Relaxed structures from a DFT study of one Kr atom in organosilicate glass (SiCOH) with two methyl groups to three Si (modelled as Si27C18O45H54)

They can include metastable forms, forms that only their symmetry keeps from distorting, and reference structures, such as a clean host or a free molecule. Many lattices were held, and may come from another functional. Learned potentials proposed many of the starting structures, and made any amorphous part.

A cell of the film with one added Kr (18 C, 54 H, 1 Kr, 45 O and 27 Si atoms), relaxed in r2SCAN+rVV10:
145
Lattice="12.2926 -0.1886 -0.4651 -0.1906 12.2777 -0.1508 -0.4662 -0.141 12.1896" pbc="T T T"
C 3.047 7.048 -0.204
O 5.128 8.943 -0.183
O 11.068 10.521 -0.247
O 10.47 2.603 -0.037
Si 2.161 11.369 0.018
Si 5.023 0.527 0.075
H 9.03 5.246 0.062
O 0.787 2.417 0.223
H 3.737 6.298 0.199
H 2.049 6.817 0.18
H 10.775 5.336 0.297
Si 3.597 8.722 0.304
H 8.73 12.117 0.351
O 3.573 0.059 0.623
O 5.456 3.658 0.63
C 9.812 5.608 0.738
Si 11.806 2.112 0.755
O 7.97 2.749 0.799
Si 9.644 7.412 0.937
O 7.114 10.211 0.984
Si 11.827 11.263 0.969
O 11.624 0.546 1.163
O 5.887 1.162 1.298
O 1.133 11.264 1.257
Si 6.489 2.683 1.433
O 8.127 7.8 1.411
H 9.704 5.069 1.683
O 3.486 8.936 1.9
O 10.671 8.04 2.06
Si 7.636 9.18 2.119
C 12.101 3.16 2.238
H 0.082 4.364 2.396
O 11.414 10.587 2.376
H 1.9 6.399 2.848
H 7.287 -0.023 2.9
H 11.216 3.234 2.875
H 0.752 7.752 2.872
O 8.93 9.819 2.871
O 6.565 3.12 2.975
Si 10.503 9.387 2.984
H 2.608 0.511 3.067
H 3.524 3.417 3.092
O 6.461 8.917 3.172
H 0.631 2.947 3.304
C 1.625 7.322 3.371
Si 3.064 8.467 3.395
H 4.137 5.021 3.541
H 8.966 4.479 3.768
C 7.562 0.15 3.943
C 4.006 3.992 3.892
H 8.153 1.07 3.988
O 4.325 7.658 4.039
H 1.252 0.099 4.132
C 2.316 0.347 4.107
H 8.007 11.602 4.12
Si 5.637 3.259 4.323
O 2.736 9.803 4.256
O 6.731 6.603 4.381
H 1.329 7.042 4.388
Si 5.883 7.988 4.376
O 4.723 11.531 4.422
H 9.715 5.92 4.479
H 2.47 1.278 4.665
C 9.094 5.045 4.697
C 11.003 9.104 4.727
Si 3.137 11.305 4.738
Kr 10.986 0.885 4.767
H 3.331 4.011 4.752
Si 6.087 0.29 5.018
O 5.451 1.794 4.99
H 10.459 8.267 5.176
Si 7.431 5.498 5.348
H -0.216 9.088 5.257
H 10.794 9.999 5.324
O 6.477 4.179 5.367
H 9.635 4.407 5.403
C 5.983 8.85 5.984
H 5.362 9.748 5.955
H 7.004 9.153 6.228
O 2.918 11.378 6.345
O 6.533 -0.037 6.547
H 8.427 2.146 6.666
H 4.479 5.277 6.72
O 7.517 6.102 6.847
H 5.626 8.212 6.797
H 11.838 0.431 7.403
H 3.536 3.94 7.405
C 4.065 4.868 7.646
C 8.846 2.219 7.676
H 9.471 3.116 7.718
H 11.789 11.008 7.718
H 9.492 1.349 7.833
H 3.274 8.629 7.754
Si 3.175 11.067 7.91
Si 6.213 11.824 7.944
H 3.334 5.583 8.039
H 1.614 9.171 8.039
C 11.955 -0.244 8.254
C 2.661 9.345 8.313
O 7.307 10.676 8.275
O 4.743 11.261 8.274
O 6.394 3.382 8.444
H 9.979 5.86 8.434
Si 7.606 6.465 8.428
O 7.623 8.079 8.572
H 11.066 -0.157 8.889
O 2.53 -0.108 8.908
Si 7.478 2.274 8.909
Si 5.373 4.557 8.9
O 6.734 0.832 9.017
C 9.148 5.754 9.141
O 6.259 5.904 9.163
H 11.428 7.763 9.317
Si 7.704 9.506 9.309
H 9.035 4.694 9.382
H 2.772 9.137 9.381
Si 1.181 0.343 9.673
H 0.664 4.946 9.741
H 11.452 3.965 9.787
O 9.225 9.78 9.792
O 1.28 1.938 9.974
H 0.013 9.478 10.015
H 9.423 6.267 10.066
C 11.737 8.508 10.059
O 4.653 4.11 10.285
O 8.033 2.667 10.396
C 0.156 4.465 10.583
O 6.71 9.514 10.576
H 2.566 6.789 10.897
Si 10.253 9.186 10.901
O 0.906 11.826 10.941
H 9.177 -0.201 11.08
O 4.382 1.579 11.166
Si 1.097 3.005 11.189
H 0.122 8.209 11.23
H 7.428 -0.099 11.255
H 0.024 5.217 11.367
Si 4.14 3.173 11.473
O 5.106 11.38 11.484
C 8.374 0.183 11.715
O 2.57 3.442 11.734
O 9.482 8 11.705
Si 8.477 2.003 11.82
O 2.238 9.761 11.804
Si 5.784 9.941 11.807

A cell of the film with one added Kr (18 C, 54 H, 1 Kr, 45 O and 27 Si atoms), relaxed in r2SCAN+rVV10:
145
Lattice="12.2926 -0.1886 -0.4651 -0.1906 12.2777 -0.1508 -0.4662 -0.141 12.1896" pbc="T T T"
Si 6.294 10.13 -0.351
O 11.074 10.416 -0.245
H 8.849 5.218 -0.098
C 3.136 7.066 -0.136
O 5.178 8.996 -0.104
O 10.527 2.518 -0.039
Si 2.167 11.357 -0.003
Si 5.017 0.562 0.08
H 10.593 5.198 0.168
H 2.109 6.844 0.168
H 8.791 12.034 0.237
H 3.792 6.334 0.348
Si 3.639 8.762 0.343
O 0.858 2.402 0.461
O 3.559 0.077 0.59
O 5.592 3.708 0.596
C 9.642 5.532 0.591
O 8.034 2.644 0.814
Si 9.574 7.341 0.803
Si 11.789 2.009 0.862
O 7.199 10.256 0.992
Si 11.84 11.15 0.971
O 11.602 0.422 1.183
O 1.147 11.21 1.236
O 5.842 1.206 1.324
O 8.088 7.79 1.318
Si 6.546 2.684 1.432
H 9.484 5.002 1.533
O 10.654 7.909 1.905
O 3.47 9.037 1.927
Si 7.67 9.159 2.091
H 11.989 4.025 2.255
C 11.883 2.95 2.439
O 11.473 10.419 2.367
H 7.138 0.122 2.825
H 2.003 6.428 2.752
H 0.774 7.702 2.842
Si 10.555 9.196 2.92
O 8.992 9.688 2.88
H 10.977 2.8 3.035
O 6.633 3.134 2.969
H 3.576 3.451 3.032
H 2.431 0.461 3.081
O 6.477 8.917 3.129
C 1.672 7.303 3.324
Si 3.054 8.514 3.408
H 0.449 2.809 3.498
H 4.208 5.053 3.465
C 4.059 4.03 3.828
H 9.028 4.624 3.78
C 7.463 0.086 3.866
H 7.751 11.399 3.883
H 8.22 0.862 4.022
O 4.328 7.717 4.038
C 2.208 0.347 4.145
H 1.141 0.122 4.253
Si 5.674 3.281 4.294
H 1.402 6.949 4.324
O 2.682 9.814 4.309
O 6.713 6.619 4.375
Si 5.892 8.021 4.356
O 4.639 11.57 4.438
H 11.774 7.813 4.506
H 2.414 1.301 4.644
H 9.713 6.045 4.588
C 11.125 8.688 4.596
H 3.375 4.072 4.681
C 9.11 5.144 4.74
Si 3.061 11.329 4.775
Si 6.042 0.3 4.996
O 5.454 1.821 4.962
H 11.697 9.48 5.086
H 10.284 8.423 5.244
O 6.501 4.189 5.357
H 9.648 4.484 5.429
Si 7.419 5.532 5.357
H 5.425 9.813 5.914
C 6.024 8.901 5.951
Kr 9.496 11.269 5.993
H 7.052 9.177 6.194
O 2.859 11.436 6.383
O 6.511 -0.018 6.523
H 8.42 2.138 6.668
H 4.526 5.298 6.714
H 5.649 8.278 6.769
O 7.441 6.129 6.861
H 3.551 3.976 7.381
H 9.338 3.304 7.636
C 4.079 4.903 7.63
C 8.835 2.333 7.663
H -0.281 0.791 7.827
H 3.237 8.724 7.842
H 9.589 1.568 7.87
Si 3.155 11.155 7.949
Si 6.209 11.854 7.926
H 3.341 5.627 7.992
H 1.573 9.276 8.063
H -0.428 11.374 8.174
H 9.929 5.813 8.338
O 7.274 10.686 8.268
O 4.735 11.314 8.271
Si 7.577 6.481 8.44
C 2.609 9.449 8.373
O 6.365 3.403 8.513
O 7.601 8.094 8.583
C -0.249 0.127 8.695
H 11.117 0.063 8.8
Si 7.487 2.312 8.918
Si 5.343 4.59 8.928
O 2.583 0.025 8.963
O 6.771 0.855 8.989
C 9.139 5.756 9.096
O 6.244 5.926 9.207
H 11.431 7.775 9.213
Si 7.693 9.528 9.305
H 9.016 4.71 9.384
H 2.682 9.252 9.446
Si 1.223 0.442 9.734
O 9.227 9.801 9.753
H 9.479 6.295 9.982
C 11.728 8.491 9.986
H 0 9.487 9.978
H 11.463 3.994 10.072
H 0.662 5.027 10.07
O 1.313 2.003 10.168
O 4.56 4.164 10.288
O 8.072 2.667 10.406
O 6.718 9.547 10.586
Si 10.241 9.144 10.843
C 0.162 4.493 10.884
O 0.893 11.806 10.926
H 9.226 -0.217 10.967
H 2.749 6.771 10.972
H 0.113 8.171 11.142
H 7.477 -0.129 11.157
O 4.397 1.623 11.177
Si 1.134 3.026 11.421
Si 4.169 3.216 11.515
O 5.139 11.425 11.515
C 8.425 0.136 11.622
O 9.43 7.938 11.579
H 0.017 5.2 11.708
Si 8.527 1.947 11.802
O 2.279 9.764 11.777
O 2.624 3.459 11.927

A cell of the film with one added Kr (18 C, 54 H, 1 Kr, 45 O and 27 Si atoms), relaxed in r2SCAN+rVV10:
145
Lattice="12.2926 -0.1886 -0.4651 -0.1906 12.2777 -0.1508 -0.4662 -0.141 12.1896" pbc="T T T"
O 9.93 8.141 -0.427
O 10.98 10.565 -0.358
Si 2.28 11.396 -0.178
O 10.388 2.693 -0.149
Si 6.311 10.053 0.016
Si 5.119 0.498 0.223
Si 3.596 8.642 0.171
H 9.105 5.247 0.347
H 10.861 5.38 0.301
H 8.739 12.115 0.278
Si 11.779 2.174 0.519
O 5.109 9.12 0.545
O 3.638 0.02 0.649
O 7.956 2.731 0.83
O 5.458 3.641 0.764
Si 11.832 11.347 0.759
O 11.595 0.616 0.934
C 9.974 5.648 0.88
O 1.106 11.357 0.91
Si 9.8 7.455 1.045
O 7.353 10.234 1.248
O 5.898 1.158 1.488
O 2.83 8.254 1.544
Si 6.515 2.677 1.552
O 8.338 7.828 1.683
H 10.027 5.144 1.847
O 10.935 8.133 2.025
H 0.198 4.381 2.222
O 11.562 10.732 2.219
Si 7.911 9.226 2.399
C -0.028 3.339 2.466
H 11.475 3.145 2.759
H 2.658 0.549 2.878
H 0.869 2.895 2.912
Si 10.847 9.482 2.958
H 7.58 0.129 3.107
O 6.653 3.107 3.09
O 9.254 9.839 3.081
H 3.608 3.287 3.178
Si 3.033 8.275 3.159
H 0.77 7.359 3.548
O 4.516 7.693 3.479
O 6.804 9.02 3.538
H 4.18 4.901 3.627
H 2.028 6.119 3.612
O 2.898 9.804 3.698
C 2.403 0.323 3.917
H 9.071 4.598 3.908
C 1.782 7.146 3.902
H 1.336 0.086 3.969
C 4.063 3.871 3.986
C 7.741 0.128 4.189
Si 5.868 7.953 4.336
O 4.822 11.519 4.271
H 8.119 11.512 4.295
H 8.358 0.998 4.441
Si 5.711 3.191 4.436
O 6.68 6.548 4.406
Si 3.226 11.22 4.429
H 2.589 1.214 4.526
C 11.728 9.27 4.553
H 9.691 6.059 4.702
H 3.372 3.874 4.834
H 0.504 9.361 4.807
C 9.111 5.143 4.857
H 1.788 7.193 4.996
Si 6.15 0.194 5.096
O 5.574 1.726 5.118
H 11.406 8.396 5.124
H 11.602 10.16 5.176
Si 7.399 5.511 5.427
O 6.509 4.151 5.474
H 9.643 4.518 5.581
C 5.44 8.557 6.017
H 4.811 9.448 5.97
O 2.905 11.057 6.015
Kr 9.047 9.789 6.467
O 6.197 11.991 6.486
H 4.888 7.776 6.555
H 6.324 8.796 6.609
H 8.206 2.23 6.663
H 4.205 5.054 6.783
O 7.402 6.162 6.908
H 3.219 3.851 7.64
Si 2.845 11.084 7.628
H 11.398 0.732 7.716
H 9.116 1.118 7.703
C 8.63 2.098 7.664
H 9.398 2.865 7.811
C 3.819 4.759 7.763
H 1.34 9.157 7.768
H 3.034 8.67 7.938
Si 5.866 11.778 8.05
H 3.162 5.558 8.125
O 1.999 -0.015 8.216
C 2.298 9.431 8.225
H 11.108 11.425 8.344
O 4.3 11.456 8.253
O 6.221 3.347 8.421
Si 7.413 6.437 8.504
C 11.624 0.184 8.636
H 9.799 5.921 8.566
O 6.743 10.556 8.629
O 7.344 8.036 8.722
Si 7.276 2.221 8.909
Si 5.197 4.485 8.947
O 6.478 0.813 9.036
C 8.95 5.733 9.233
O 6.049 5.851 9.17
H 11.23 7.796 9.203
H 2.186 9.403 9.312
H 11.023 0.618 9.443
H 8.872 4.654 9.389
Si 1.127 0.502 9.477
Si 7.378 9.408 9.548
H 11.75 4.247 9.586
H 1.065 5.082 9.665
O 1.519 2.056 9.793
H -0.31 9.586 9.772
C 11.526 8.593 9.892
O 8.923 9.765 9.881
H 9.174 6.186 10.203
H 3.856 7.34 10.344
O 7.842 2.649 10.385
O 4.606 4.043 10.388
C 0.459 4.625 10.453
O 1.303 11.871 10.622
H 2.18 6.915 10.743
O 6.548 9.236 10.926
Si 10.089 9.201 10.862
H 9.192 -0.132 11.019
Si 1.202 3.051 11.048
H 0.007 8.386 11.024
H 7.441 -0.112 11.177
C 3.169 7.113 11.166
O 4.516 1.534 11.293
H 0.361 5.348 11.269
Si 4.171 3.108 11.602
H 3.526 6.199 11.65
C 8.369 0.202 11.656
O 2.355 9.77 11.69
O 5.273 11.354 11.721
Si 8.401 2.022 11.785
O 2.589 3.308 11.868
O 0.183 2.28 12.044

A cell of the film (18 C, 54 H, 45 O and 27 Si atoms), relaxed in r2SCAN+rVV10:
144
Lattice="12.2926 -0.1886 -0.4651 -0.1906 12.2777 -0.1508 -0.4662 -0.141 12.1896" pbc="T T T"
C 3.077 7.041 -0.183
O 5.143 8.952 -0.158
O 11.072 10.447 -0.241
O 10.483 2.579 -0.019
Si 2.152 11.35 -0.032
Si 5.016 0.53 0.053
H 8.99 5.223 0.062
H 3.771 6.305 0.239
H 2.077 6.805 0.192
O 0.811 2.441 0.331
H 10.728 5.287 0.346
Si 3.604 8.729 0.303
H 8.752 12.085 0.307
O 3.551 0.063 0.558
O 5.475 3.66 0.62
Si 11.792 2.064 0.805
O 7.97 2.705 0.771
C 9.758 5.577 0.759
Si 9.619 7.386 0.938
O 7.127 10.239 0.986
Si 11.839 11.207 0.955
O 11.613 0.481 1.127
O 1.143 11.232 1.22
O 5.859 1.158 1.297
Si 6.494 2.667 1.418
O 8.11 7.812 1.404
H 9.614 5.045 1.702
O 3.459 8.98 1.892
O 10.655 8.007 2.058
Si 7.644 9.2 2.116
H 12.113 4.067 2.204
C 11.989 2.994 2.379
O 11.455 10.537 2.374
H 7.416 0.095 2.938
H 1.883 6.44 2.87
H 0.746 7.8 2.892
O 8.95 9.825 2.855
H 2.577 0.486 3.022
H 11.113 2.857 3.023
O 6.593 3.107 2.957
Si 10.512 9.36 2.978
H 3.556 3.415 3.064
O 6.475 8.953 3.179
H 0.577 2.824 3.389
C 1.619 7.369 3.389
Si 3.066 8.503 3.393
H 4.169 5.021 3.507
H 9.015 4.509 3.792
C 4.037 3.993 3.863
C 7.64 0.174 4.005
O 4.332 7.677 4.006
C 2.337 0.37 4.083
H 8.024 11.569 4.145
H 1.27 0.144 4.174
H 8.278 1.052 4.157
Si 5.668 3.265 4.304
O 2.77 9.835 4.275
O 6.735 6.628 4.369
H 1.33 7.097 4.41
Si 5.883 8.011 4.367
O 4.76 11.562 4.389
H 9.714 5.991 4.465
H 2.536 1.32 4.59
H 3.359 4.018 4.721
C 9.118 5.105 4.705
C 10.991 9.083 4.728
Si 3.174 11.346 4.723
Si 6.123 0.306 5.024
O 5.49 1.811 4.995
H 10.415 8.274 5.189
O 6.505 4.195 5.339
Si 7.439 5.526 5.336
H -0.236 9.033 5.271
H 10.808 9.996 5.305
H 9.673 4.504 5.432
C 5.96 8.86 5.983
H 5.336 9.756 5.955
H 6.976 9.165 6.242
O 2.97 11.46 6.331
O 6.526 -0.04 6.56
H 8.39 2.233 6.637
H 4.496 5.256 6.702
O 7.496 6.118 6.839
H 5.596 8.213 6.787
H 11.921 0.435 7.289
H 3.553 3.919 7.384
C 8.833 2.223 7.638
C 4.073 4.852 7.625
H 9.435 1.314 7.732
H 9.504 3.084 7.72
H 3.22 8.685 7.711
H 11.798 11.029 7.684
Si 3.175 11.122 7.899
H 3.333 5.565 8.005
H 1.567 9.263 7.96
Si 6.213 11.829 7.958
C 2.61 9.407 8.265
O 7.31 10.684 8.291
O 4.742 11.271 8.299
H 9.964 5.876 8.417
Si 7.59 6.471 8.421
O 6.403 3.39 8.461
C -0.319 -0.018 8.639
O 7.604 8.084 8.565
H 11.057 -0.07 8.758
O 2.536 -0.045 8.897
Si 7.491 2.278 8.902
Si 5.368 4.56 8.898
O 6.739 0.841 9.021
C 9.134 5.753 9.121
O 6.244 5.912 9.159
H 9.024 4.687 9.336
H 11.425 7.707 9.304
H 2.687 9.181 9.332
Si 7.703 9.502 9.313
Si 1.167 0.36 9.658
H 0.619 4.945 9.817
O 9.231 9.747 9.789
H 11.42 3.967 9.902
O 1.23 1.939 10.038
C 11.732 8.452 10.045
H 0.002 9.426 10
H 9.407 6.243 10.059
O 4.633 4.124 10.278
O 8.079 2.66 10.379
O 6.717 9.51 10.585
C 0.132 4.465 10.673
H 2.611 6.768 10.92
Si 10.251 9.129 10.893
O 0.873 11.783 10.891
H 9.215 -0.216 11.045
O 4.396 1.589 11.149
H 7.461 -0.12 11.205
H 0.122 8.156 11.213
Si 1.086 3.006 11.259
Si 4.144 3.18 11.47
H 0.019 5.218 11.459
O 5.114 11.386 11.474
C 8.404 0.16 11.676
O 9.474 7.944 11.693
Si 8.498 1.978 11.803
O 2.577 3.436 11.758
O 2.251 9.748 11.759
Si 5.793 9.951 11.813

A cell of the film with one added Kr (18 C, 54 H, 1 Kr, 45 O and 27 Si atoms), relaxed in r2SCAN+rVV10:
145
Lattice="12.0639 -0.3809 0.3076 -0.384 12.4813 -0.1706 0.303 -0.1637 11.7878" pbc="T T T"
H 4.962 11.115 0.17
Si 6.75 0.677 0.315
O 5.481 1.682 0.273
Si 3.963 2.247 0.289
H 10.921 2.466 0.296
C 11.891 2.967 0.348
H 6.691 10.729 0.272
H 0.503 2.696 0.605
Si 7.5 5.061 0.641
O 8.856 8.976 0.598
C 5.918 11.434 0.597
O 11.636 11.807 0.643
O 2.95 1.089 0.822
O 2.262 8.028 0.839
O 0.242 9.696 0.905
O 1.224 5.6 0.969
Si 11.78 4.632 1.122
O 8.082 6.493 1.093
O 8.405 3.83 1.225
O 6.03 4.904 1.298
O 7.813 1.222 1.419
O 3.867 3.426 1.404
Si 0.055 11.184 1.516
O 3.721 6.041 1.643
Si 2.232 6.645 1.667
H 5.847 11.338 1.685
Si 8.539 7.893 1.779
Si 4.596 4.735 1.984
O 1.479 11.694 2.1
Si 8.342 2.522 2.179
H 10.866 7.348 2.311
Si 2.61 0.657 2.363
O 11.102 4.593 2.604
O 7.282 8.541 2.613
O 9.85 2.272 2.75
C 9.976 7.626 2.88
O 1.57 1.736 3.011
O 11.023 10.801 3
H 4.864 1.319 3.108
H 4.243 12.048 3.101
O 1.766 6.893 3.191
C 4.142 0.541 3.381
H 10.212 8.542 3.423
O 7.396 2.806 3.475
Si 10.575 3.457 3.622
O 4.734 4.567 3.596
H 9.781 6.831 3.606
O 5.742 6.931 4.008
H 8.935 0.049 4.101
Si 6.636 8.283 4.065
H 8.286 10.804 4.198
H 3.912 0.685 4.44
Si 0.708 1.954 4.379
O 3.013 8.928 4.362
O 11.793 2.853 4.471
Si 1.85 7.796 4.515
O 5.623 9.488 4.483
Si 10.643 11.383 4.476
O 9.425 4.052 4.619
C 8.834 11.68 4.56
Si 5.508 5.485 4.683
O 0.419 8.48 4.752
Si 7.876 3.551 4.853
O 11.866 0.257 4.955
O 6.934 4.849 5.08
O 7.817 8.117 5.144
Si 4.233 9.411 5.339
H 2.487 3.116 5.6
O 11.112 10.297 5.583
H 2.921 11.445 5.631
H 8.515 11.868 5.59
C 1.784 2.308 5.83
O 2.254 6.87 5.8
O 4.609 5.637 6.018
H 4.629 11.77 5.975
H 2.358 1.43 6.142
Si 11.525 8.839 6.146
C 3.824 11.041 6.1
H 6.73 1.896 6.209
C 7.683 2.431 6.296
O 10.191 7.926 6.312
H 8.482 1.688 6.366
O 4.387 8.249 6.497
Si 8.595 8.087 6.567
H 1.172 2.625 6.682
Si 3.645 6.79 6.66
H 7.652 3.009 7.224
H 8.297 5.742 7.197
H 3.629 10.925 7.17
O 8.342 9.537 7.265
H 1.186 10.15 7.286
C 0.372 9.428 7.425
C 8.014 6.706 7.629
H 6.924 6.716 7.745
H 0.813 8.488 7.769
H 5.82 11.246 8.053
H 12.045 6.038 8.287
C 3.354 6.38 8.422
H 0.23 -0.021 8.526
H 9.153 2.407 8.537
H 2.947 5.368 8.512
H 11.793 9.426 8.533
H 5.59 9.543 8.481
H 10.79 1.748 8.649
H 8.469 6.787 8.621
Si 7.938 10.236 8.666
O 8.709 11.679 8.708
C 6.117 10.463 8.756
H 10.908 4.86 8.94
H 2.661 7.072 8.909
H 0.564 5.106 9.013
H 4.301 6.405 8.972
C 9.872 1.942 9.212
C 11.81 5.437 9.171
H 1.269 12.1 9.348
C 0.674 0.102 9.521
H 0.836 1.171 9.694
H 3.74 1.857 9.685
H 2.008 10.186 9.764
H 5.789 10.767 9.753
O 8.454 9.299 9.899
Si 9.223 0.401 9.974
H 10.107 2.662 10.004
H 4.53 3.403 10.036
H 7.047 5.42 10.137
H 8.712 4.833 10.154
H 3.504 9.444 10.332
C 3.793 2.681 10.405
H 2.819 3.177 10.435
H 7.376 3.688 10.362
O 10.248 7.428 10.422
O 7.758 0.634 10.638
C 7.723 4.7 10.604
Si 11.537 6.462 10.676
O 0.76 7.776 10.702
C 2.578 9.925 10.661
O 10.869 9.975 10.693
H 0.519 3.278 10.808
Si 9.683 8.882 10.862
Si 11.24 11.542 10.972
O 10.238 -0.085 11.159
H 2.839 10.848 11.191
Kr 5.702 7.806 11.281
Si 1.587 8.766 11.694
O 11.24 5.5 11.962

A cell of the film with one added Kr (18 C, 54 H, 1 Kr, 45 O and 27 Si atoms), relaxed in r2SCAN+rVV10:
145
Lattice="12.0639 -0.3809 0.3076 -0.384 12.4813 -0.1706 0.303 -0.1637 11.7878" pbc="T T T"
Si 3.927 2.376 0.324
C 11.821 2.937 0.271
H 6.589 10.804 0.259
C 5.735 11.486 0.344
H 0.416 2.648 0.528
Si 7.43 5.139 0.703
O 8.91 9.001 0.698
O 11.604 11.823 0.7
O 2.931 1.189 0.828
O 2.226 7.94 0.852
O 0.291 9.709 0.875
O 1.177 5.524 0.977
O 8.293 3.807 1.105
Si 11.726 4.593 1.06
O 8.201 6.495 1.095
O 7.586 1.242 1.349
H 5.368 11.415 1.373
Si 0.099 11.179 1.52
O 4.115 3.339 1.619
O 6.086 5.095 1.601
O 3.662 5.942 1.685
Si 2.181 6.563 1.689
Si 8.627 7.87 1.844
Si 8.193 2.522 2.088
O 1.537 11.71 2.053
Si 4.633 4.755 2.172
H 10.967 7.338 2.313
Si 2.615 0.695 2.354
O 11.002 4.539 2.518
O 9.698 2.238 2.661
O 7.36 8.437 2.717
C 10.087 7.589 2.91
H 4.92 1.276 3.046
O 1.539 1.725 3.02
O 11.124 10.74 3.049
O 1.705 6.816 3.212
H 4.176 12.046 3.192
C 4.146 0.577 3.38
O 7.268 2.851 3.39
Si 10.462 3.407 3.528
H 10.328 8.488 3.478
H 9.915 6.769 3.613
O 4.654 4.639 3.79
H 8.964 -0.052 4.069
H 8.374 10.686 4.07
Si 6.787 8.212 4.205
O 5.951 6.831 4.262
O 3.189 8.743 4.279
H 3.924 0.83 4.421
Si 0.643 1.952 4.363
O 11.665 2.783 4.379
O 9.33 4.042 4.523
Si 1.928 7.735 4.51
Si 10.68 11.327 4.502
C 8.861 11.563 4.506
O 5.752 9.401 4.609
Si 7.838 3.415 4.82
O 0.588 8.576 4.772
Si 5.53 5.418 4.905
O 11.86 0.227 4.986
O 8.022 8.144 5.23
O 6.844 4.586 5.326
Si 4.293 9.332 5.335
H 2.849 11.305 5.497
H 8.474 11.693 5.521
H 2.341 3.252 5.565
O 11.14 10.271 5.641
H 4.542 11.753 5.747
C 1.684 2.41 5.809
O 2.281 6.816 5.816
H 7.152 1.322 5.882
C 3.789 10.991 5.962
H 2.307 1.573 6.14
H 8.886 1.587 6.098
C 7.912 2.083 6.084
O 4.636 5.636 6.233
Si 11.659 8.843 6.19
O 10.397 7.829 6.356
Si 8.807 8.014 6.643
O 4.351 8.255 6.578
H 1.052 2.708 6.654
Si 3.62 6.797 6.764
H 3.643 10.958 7.046
H 7.714 2.493 7.077
H 8.485 5.653 7.208
H 1.27 10.225 7.35
O 8.628 9.434 7.408
C 0.489 9.467 7.473
C 8.189 6.61 7.647
H 6.017 10.924 7.578
H 7.096 6.613 7.729
H 0.966 8.543 7.813
Kr 5.071 1.407 8.165
H 11.929 6.135 8.229
H 9.239 2.359 8.411
C 3.251 6.462 8.527
H 5.708 9.445 8.493
C 6.22 10.412 8.524
H 0.317 -0.053 8.579
H 11.882 9.424 8.577
H 10.888 1.78 8.679
H 2.892 5.436 8.655
H 8.61 6.677 8.655
Si 8.037 10.214 8.691
O 8.787 11.667 8.717
H 10.813 4.947 8.897
H 0.481 5.172 8.899
H 2.501 7.14 8.944
C 11.728 5.513 9.106
H 4.167 6.566 9.119
C 9.921 1.955 9.161
H 5.788 11.014 9.326
H 1.312 12.079 9.469
C 0.722 0.092 9.587
H 0.886 1.163 9.741
H 2.196 10.088 9.746
Si 9.266 0.426 9.942
H 10.062 2.718 9.934
H 3.045 2.536 9.966
O 8.393 9.365 10.043
H 8.311 4.894 10.117
H 4.296 3.763 10.214
H 6.845 3.966 10.448
H 6.781 5.745 10.354
H 3.63 9.319 10.439
O 7.78 0.683 10.541
O 10.22 7.479 10.451
Si 11.505 6.494 10.646
H 0.456 3.242 10.734
C 3.521 3.173 10.715
C 7.379 4.892 10.691
O 0.746 7.782 10.684
C 2.692 9.828 10.686
O 10.849 10.012 10.725
Si 9.667 8.923 10.941
Si 11.238 11.571 11.013
H 2.772 3.867 11.111
O 10.252 -0.026 11.168
H 2.936 10.753 11.22
H 5.248 10.961 11.47
O 5.675 1.577 11.732
Si 1.613 8.723 11.69
Si 6.931 0.564 11.922
O 11.231 5.49 11.903
H 11.144 2.295 12.002
